Relaxed structures from a DFT study of the reaction P2(g) → P2* (adsorption of a growth species) on H-covered GaP(001)-2×2; one H on each dimer

They can include metastable forms, forms that only their symmetry keeps from distorting, and reference structures, such as a clean host or a free molecule. Many lattices were held, and may come from another functional. Learned potentials proposed many of the starting structures, and made any amorphous part.

A slab (24 Ga, 16 H and 34 P atoms), relaxed in r2SCAN+rVV10 with the first 28 atoms held:
74
Lattice="10.8736 0 0 0 10.8736 0 0 0 25" pbc="T T F"
H 0.59 0.59 6
H 6.027 0.59 6
H 2.128 2.128 6
H 7.565 2.128 6
H 4.846 4.846 6
H 10.283 4.846 6
H 0.59 6.027 6
H 6.027 6.027 6
H 2.128 7.565 6
H 7.565 7.565 6
H 4.846 10.283 6
H 10.283 10.283 6
P 1.359 1.359 6.929
P 6.796 1.359 6.929
P 4.078 4.078 6.929
P 9.514 4.078 6.929
P 1.359 6.796 6.929
P 6.796 6.796 6.929
P 4.078 9.514 6.929
P 9.514 9.514 6.929
Ga 2.718 0 8.288
Ga 8.155 0 8.288
Ga 0 2.718 8.288
Ga 5.437 2.718 8.288
Ga 2.718 5.437 8.288
Ga 8.155 5.437 8.288
Ga 0 8.155 8.288
Ga 5.437 8.155 8.288
P 9.466 1.431 9.65
P 6.866 4.029 9.641
P 1.353 4.111 9.642
P 1.433 9.464 9.64
P 6.787 9.548 9.642
P 4.113 1.35 9.651
P 9.55 6.787 9.65
P 4.03 6.868 9.651
Ga 0.031 0.02 10.841
Ga 5.468 5.459 10.846
Ga 2.769 2.776 10.899
Ga 8.203 8.211 10.898
Ga 5.467 0.016 11.124
Ga 0.038 5.46 11.12
Ga 8.203 2.781 11.162
Ga 2.775 8.223 11.165
P 1.394 1.384 12.139
P 6.825 6.828 12.144
P 4.127 4.126 12.179
P 9.563 9.562 12.171
P 6.83 1.389 12.57
P 9.563 4.124 12.589
P 1.4 6.838 12.57
P 4.127 9.56 12.608
Ga 2.678 0.243 13.733
Ga 0.097 2.534 13.708
Ga 5.273 2.811 13.729
Ga 2.965 5.425 13.73
Ga 8.134 5.69 13.715
Ga 5.554 7.984 13.739
Ga 10.712 8.259 13.728
Ga 8.4 10.85 13.728
P 2.011 3.495 14.832
P 6.223 4.735 14.848
P 7.492 8.904 14.851
P 0.744 10.201 14.861
P 10.052 0.901 15.147
P 3.582 1.924 15.136
P 9.056 7.333 15.139
P 4.65 6.31 15.153
H 1.673 3.815 16.168
H 6.558 4.417 16.185
H 7.175 9.225 16.19
H 1.061 9.886 16.202
P 3.607 8.801 16.941
P 4.666 10.384 16.941

A slab (24 Ga, 16 H and 34 P atoms), relaxed in r2SCAN+rVV10 with the first 28 atoms held:
74
Lattice="10.8736 0 0 0 10.8736 0 0 0 25" pbc="T T F"
H 0.59 0.59 6
H 6.027 0.59 6
H 2.128 2.128 6
H 7.565 2.128 6
H 4.846 4.846 6
H 10.283 4.846 6
H 0.59 6.027 6
H 6.027 6.027 6
H 2.128 7.565 6
H 7.565 7.565 6
H 4.846 10.283 6
H 10.283 10.283 6
P 1.359 1.359 6.929
P 6.796 1.359 6.929
P 4.078 4.078 6.929
P 9.514 4.078 6.929
P 1.359 6.796 6.929
P 6.796 6.796 6.929
P 4.078 9.514 6.929
P 9.514 9.514 6.929
Ga 2.718 0 8.288
Ga 8.155 0 8.288
Ga 0 2.718 8.288
Ga 5.437 2.718 8.288
Ga 2.718 5.437 8.288
Ga 8.155 5.437 8.288
Ga 0 8.155 8.288
Ga 5.437 8.155 8.288
P 9.472 1.431 9.636
P 6.852 4.041 9.633
P 1.434 9.468 9.641
P 6.786 9.548 9.64
P 4.102 1.36 9.653
P 1.367 4.105 9.657
P 9.549 6.786 9.651
P 4.033 6.859 9.661
Ga 0.029 0.023 10.834
Ga 2.813 2.81 10.944
Ga 5.433 5.423 10.885
Ga 8.2 8.211 10.897
Ga 5.474 0.039 11.108
Ga 8.198 2.785 11.116
Ga 0.039 5.456 11.118
Ga 2.773 8.224 11.161
P 1.362 1.428 12.136
P 6.797 6.841 12.135
P 9.577 9.55 12.17
P 4.23 4.027 12.293
P 6.88 1.384 12.514
P 9.512 4.138 12.569
P 1.413 6.829 12.564
P 4.125 9.586 12.606
Ga 2.595 0.205 13.685
Ga 10.871 2.533 13.696
Ga 2.998 5.415 13.701
Ga 8.1 5.716 13.71
Ga 5.532 7.989 13.739
Ga 10.707 8.229 13.723
Ga 8.391 10.837 13.712
Ga 5.533 2.711 14.016
P 1.819 3.598 14.827
P 7.471 8.911 14.849
P 6.211 4.828 14.938
P 0.729 10.178 14.861
P 3.452 2.044 14.98
P 9.04 7.339 15.141
P 10.034 0.874 15.161
P 4.596 6.354 15.179
P 6.195 1.338 16.157
H 1.561 3.844 16.197
H 7.151 9.257 16.182
H 1.108 9.881 16.19
H 6.609 4.619 16.279
P 4.322 1.279 16.89

A slab (24 Ga, 16 H and 34 P atoms), relaxed in r2SCAN+rVV10 with the first 28 atoms held:
74
Lattice="10.8736 0 0 0 10.8736 0 0 0 25" pbc="T T F"
H 0.59 0.59 6
H 6.027 0.59 6
H 2.128 2.128 6
H 7.565 2.128 6
H 4.846 4.846 6
H 10.283 4.846 6
H 0.59 6.027 6
H 6.027 6.027 6
H 2.128 7.565 6
H 7.565 7.565 6
H 4.846 10.283 6
H 10.283 10.283 6
P 1.359 1.359 6.929
P 6.796 1.359 6.929
P 4.078 4.078 6.929
P 9.514 4.078 6.929
P 1.359 6.796 6.929
P 6.796 6.796 6.929
P 4.078 9.514 6.929
P 9.514 9.514 6.929
Ga 2.718 0 8.288
Ga 8.155 0 8.288
Ga 0 2.718 8.288
Ga 5.437 2.718 8.288
Ga 2.718 5.437 8.288
Ga 8.155 5.437 8.288
Ga 0 8.155 8.288
Ga 5.437 8.155 8.288
P 4.105 1.351 9.635
P 6.87 4.03 9.639
P 1.349 4.109 9.641
P 6.807 9.532 9.634
P 9.475 1.425 9.651
P 9.545 6.8 9.664
P 4.03 6.871 9.651
P 1.418 9.472 9.653
Ga 5.475 5.464 10.842
Ga 2.774 2.778 10.891
Ga 8.241 8.251 10.944
Ga 10.866 10.868 10.883
Ga 5.48 0.015 11.069
Ga 0.033 5.457 11.117
Ga 8.204 2.768 11.15
Ga 2.767 8.223 11.162
P 1.424 1.353 12.137
P 6.859 6.814 12.138
P 4.118 4.143 12.17
P 9.472 9.666 12.288
P 6.784 1.407 12.508
P 9.564 4.104 12.605
P 1.382 6.838 12.564
P 4.18 9.549 12.568
Ga 2.804 0.263 13.696
Ga 0.203 2.592 13.683
Ga 5.287 2.839 13.712
Ga 2.973 5.447 13.723
Ga 8.141 5.683 13.741
Ga 5.569 7.954 13.712
Ga 10.685 8.266 13.703
Ga 8.151 0.087 13.993
P 2.074 3.496 14.848
P 0.988 10.076 14.84
P 6.206 4.761 14.861
P 7.463 8.852 14.922
P 10.221 0.757 14.987
P 3.641 1.929 15.151
P 4.634 6.334 15.152
P 9.076 7.328 15.168
P 7.479 1.47 16.142
H 1.694 3.795 16.177
H 6.52 4.417 16.196
H 1.241 9.825 16.21
H 7.067 9.072 16.261
P 9.345 1.522 16.892

A slab (24 Ga, 16 H and 34 P atoms), relaxed in r2SCAN+rVV10 with the first 28 atoms held:
74
Lattice="10.8736 0 0 0 10.8736 0 0 0 25" pbc="T T F"
H 0.59 0.59 6
H 6.027 0.59 6
H 2.128 2.128 6
H 7.565 2.128 6
H 4.846 4.846 6
H 10.283 4.846 6
H 0.59 6.027 6
H 6.027 6.027 6
H 2.128 7.565 6
H 7.565 7.565 6
H 4.846 10.283 6
H 10.283 10.283 6
P 1.359 1.359 6.929
P 6.796 1.359 6.929
P 4.078 4.078 6.929
P 9.514 4.078 6.929
P 1.359 6.796 6.929
P 6.796 6.796 6.929
P 4.078 9.514 6.929
P 9.514 9.514 6.929
Ga 2.718 0 8.288
Ga 8.155 0 8.288
Ga 0 2.718 8.288
Ga 5.437 2.718 8.288
Ga 2.718 5.437 8.288
Ga 8.155 5.437 8.288
Ga 0 8.155 8.288
Ga 5.437 8.155 8.288
P 4.106 1.376 9.647
P 9.459 1.439 9.639
P 1.381 4.097 9.641
P 9.524 6.792 9.643
P 1.442 9.454 9.623
P 6.801 9.518 9.639
P 6.838 4.06 9.673
P 4.048 6.85 9.66
Ga 0.039 0.018 10.796
Ga 2.823 2.821 10.955
Ga 5.453 5.48 10.954
Ga 8.17 8.166 10.953
Ga 5.475 0.02 11.054
Ga 0.03 5.451 11.051
Ga 2.784 8.206 11.136
Ga 8.195 2.792 11.15
P 1.401 1.379 12.089
P 9.578 9.561 12.124
P 4.112 4.184 12.344
P 6.781 6.846 12.308
P 6.834 1.352 12.516
P 9.608 4.12 12.546
P 1.345 6.844 12.49
P 4.116 9.607 12.529
Ga 8.455 0.001 13.666
Ga 2.679 0.243 13.676
Ga 0.091 2.483 13.657
Ga 10.721 8.265 13.681
Ga 5.309 2.716 13.765
Ga 2.665 5.388 13.836
Ga 8.23 5.653 13.758
Ga 5.58 8.265 13.843
P 0.764 10.19 14.816
P 1.967 3.311 14.86
P 5.19 5.769 14.932
P 7.644 8.984 14.865
P 10.067 0.889 15.123
P 6.722 4.235 15.055
P 3.592 1.828 15.154
P 9.126 7.357 15.154
P 3.355 6.018 16.04
P 4.932 7.598 16.052
H 1.104 9.864 16.15
H 1.58 3.591 16.189
H 7.354 9.356 16.195
H 7.198 3.773 16.313

A slab (24 Ga, 16 H and 34 P atoms), relaxed in r2SCAN+rVV10 with the first 28 atoms held:
74
Lattice="10.8736 0 0 0 10.8736 0 0 0 25" pbc="T T F"
H 0.59 0.59 6
H 6.027 0.59 6
H 2.128 2.128 6
H 7.565 2.128 6
H 4.846 4.846 6
H 10.283 4.846 6
H 0.59 6.027 6
H 6.027 6.027 6
H 2.128 7.565 6
H 7.565 7.565 6
H 4.846 10.283 6
H 10.283 10.283 6
P 1.359 1.359 6.929
P 6.796 1.359 6.929
P 4.078 4.078 6.929
P 9.514 4.078 6.929
P 1.359 6.796 6.929
P 6.796 6.796 6.929
P 4.078 9.514 6.929
P 9.514 9.514 6.929
Ga 2.718 0 8.288
Ga 8.155 0 8.288
Ga 0 2.718 8.288
Ga 5.437 2.718 8.288
Ga 2.718 5.437 8.288
Ga 8.155 5.437 8.288
Ga 0 8.155 8.288
Ga 5.437 8.155 8.288
P 4.119 1.344 9.642
P 9.468 1.412 9.644
P 1.343 4.12 9.626
P 6.857 4.055 9.639
P 4.05 6.866 9.643
P 1.404 9.479 9.639
P 9.532 6.805 9.659
P 6.82 9.519 9.676
Ga 2.765 2.782 10.862
Ga 5.504 5.509 10.888
Ga 10.855 10.861 10.893
Ga 8.226 8.195 11.004
Ga 5.485 0.013 11.11
Ga 8.205 2.785 11.107
Ga 0.023 5.472 11.091
Ga 2.773 8.228 11.102
P 1.38 1.403 12.096
P 4.119 4.135 12.129
P 6.876 6.805 12.295
P 9.588 9.511 12.333
P 6.833 1.438 12.526
P 9.576 4.091 12.533
P 1.442 6.822 12.495
P 4.085 9.569 12.554
Ga 2.7 0.309 13.666
Ga 0.115 2.559 13.68
Ga 5.226 2.81 13.676
Ga 2.953 5.414 13.683
Ga 8.378 0.081 13.76
Ga 5.446 8.008 13.751
Ga 0.127 8.282 13.847
Ga 8.1 5.42 13.855
P 2.035 3.485 14.808
P 6.034 4.702 14.885
P 8.528 7.853 14.924
P 0.825 10.359 14.881
P 6.997 9.392 15.033
P 3.604 1.915 15.115
P 10.076 0.976 15.165
P 4.543 6.324 15.165
H 1.693 3.815 16.139
P 8.773 6.048 16.087
P 10.343 7.628 16.069
H 6.316 4.336 16.219
H 1.21 10.09 16.212
H 6.559 9.814 16.317
